Relaxed structures from a DFT study of MoHCp adsorbed on Mo(321)

They can include metastable forms and reference structures, such as a clean host or a free molecule. Learned potentials proposed many of the starting structures, and made any amorphous part.

A slab (C5H6Mo67), relaxed in rev-vdW-DF2 with the first 30 atoms held:
78
Lattice="9.9571 0 0 -1.9914 11.1768 0 0 0 25" pbc="T T F"
Mo 0 0 6
Mo 7.966 1.863 6
Mo 5.974 3.726 6
Mo 3.983 5.588 6
Mo 1.991 7.451 6
Mo 0 9.314 6
Mo 2.987 0.532 6.841
Mo 0.996 2.395 6.841
Mo 8.961 4.258 6.841
Mo 6.97 6.121 6.841
Mo 4.978 7.983 6.841
Mo 2.987 9.846 6.841
Mo 5.974 1.065 7.683
Mo 3.983 2.927 7.683
Mo 1.991 4.79 7.683
Mo 0 6.653 7.683
Mo 7.966 8.516 7.683
Mo 5.974 10.379 7.683
Mo 8.961 1.597 8.525
Mo 6.97 3.46 8.525
Mo 4.978 5.322 8.525
Mo 2.987 7.185 8.525
Mo 0.996 9.048 8.525
Mo -0.996 10.911 8.525
Mo 3.983 0.266 9.366
Mo 1.991 2.129 9.366
Mo 0 3.992 9.366
Mo 7.966 5.854 9.366
Mo 5.974 7.717 9.366
Mo 3.983 9.58 9.366
Mo 6.984 0.789 10.206
Mo 4.979 2.667 10.194
Mo 3.005 4.518 10.219
Mo 1.023 6.387 10.217
Mo -0.969 8.247 10.209
Mo 6.988 10.1 10.208
Mo 0.038 1.31 11.069
Mo 8.003 3.173 11.073
Mo 6 5.022 11.067
Mo 4.029 6.885 11.073
Mo 2.038 8.76 11.066
Mo 0.04 10.62 11.069
Mo 3.004 1.866 11.878
Mo 1.035 3.72 11.886
Mo -0.95 5.561 11.903
Mo 7.01 7.412 11.903
Mo 5.018 9.299 11.905
Mo 3 11.146 11.881
Mo 5.983 2.346 12.688
Mo 8.031 0.483 12.798
Mo 4.012 4.255 12.838
Mo 2.01 6.136 12.763
Mo 0.025 7.98 12.758
Mo 7.998 9.827 12.751
Mo 1.014 1.064 13.485
Mo 8.925 2.89 13.531
Mo 4.986 6.737 13.521
Mo 2.969 8.524 13.497
Mo 1.026 10.4 13.486
Mo 6.938 4.749 13.608
Mo 1.835 3.463 14.226
Mo -0.032 5.315 14.235
Mo 7.978 7.176 14.208
Mo 4.032 1.651 14.264
Mo 5.982 9.016 14.256
Mo 4.059 10.872 14.315
Mo 6.799 2.134 15.026
C 4.998 4.901 15.006
C 3.927 3.817 15.248
H 4.643 5.895 15.437
H 3.033 4.29 15.767
C 6.222 4.403 15.767
H 6.616 0.458 15.938
C 4.6 2.78 16.119
H 6.92 5.145 16.177
C 5.87 3.274 16.618
H 3.987 2.122 16.756
H 6.217 3.147 17.646

A slab (C5H6Mo67), relaxed in rev-vdW-DF2 with the first 30 atoms held:
78
Lattice="9.9571 0 0 -1.9914 11.1768 0 0 0 25" pbc="T T F"
Mo 0 0 6
Mo 7.966 1.863 6
Mo 5.974 3.726 6
Mo 3.983 5.588 6
Mo 1.991 7.451 6
Mo 0 9.314 6
Mo 2.987 0.532 6.841
Mo 0.996 2.395 6.841
Mo 8.961 4.258 6.841
Mo 6.97 6.121 6.841
Mo 4.978 7.983 6.841
Mo 2.987 9.846 6.841
Mo 5.974 1.065 7.683
Mo 3.983 2.927 7.683
Mo 1.991 4.79 7.683
Mo 0 6.653 7.683
Mo 7.966 8.516 7.683
Mo 5.974 10.379 7.683
Mo 8.961 1.597 8.525
Mo 6.97 3.46 8.525
Mo 4.978 5.322 8.525
Mo 2.987 7.185 8.525
Mo 0.996 9.048 8.525
Mo -0.996 10.911 8.525
Mo 3.983 0.266 9.366
Mo 1.991 2.129 9.366
Mo 0 3.992 9.366
Mo 7.966 5.854 9.366
Mo 5.974 7.717 9.366
Mo 3.983 9.58 9.366
Mo 6.994 0.785 10.218
Mo 4.997 2.646 10.197
Mo 2.999 4.514 10.221
Mo 1.011 6.383 10.213
Mo -0.975 8.244 10.222
Mo 6.993 10.102 10.217
Mo 0.037 1.314 11.078
Mo 8.005 3.167 11.072
Mo 6.012 5.037 11.058
Mo 4.02 6.899 11.055
Mo 2.028 8.761 11.07
Mo 0.044 10.618 11.074
Mo 3.004 1.843 11.885
Mo 1.034 3.711 11.9
Mo -0.955 5.555 11.921
Mo 7.009 7.421 11.906
Mo 5.024 9.287 11.909
Mo 3.018 11.153 11.912
Mo 5.951 2.41 12.686
Mo 3.978 4.262 12.734
Mo 8.017 0.493 12.797
Mo 2.005 6.14 12.776
Mo 0.021 7.976 12.769
Mo 7.992 9.833 12.78
Mo 1.031 1.067 13.483
Mo 6.928 4.774 13.544
Mo 4.953 6.669 13.472
Mo 2.953 8.511 13.497
Mo 1.006 10.416 13.514
Mo 8.943 2.941 13.57
Mo 1.968 3.458 14.198
Mo -0.018 5.303 14.24
Mo 7.94 7.138 14.217
Mo 5.944 8.983 14.248
Mo 4.053 1.611 14.263
Mo 4.029 10.84 14.259
H 8.525 1.371 14.654
Mo 6.811 2.129 15.083
H 5.538 4.631 16.269
H 3.95 2.445 16.379
C 5.056 2.445 16.528
C 5.864 3.638 16.571
C 5.837 1.369 17.09
C 7.13 3.289 17.129
H 5.482 0.357 17.276
H 7.966 3.967 17.28
C 7.113 1.897 17.432
H 7.947 1.324 17.832
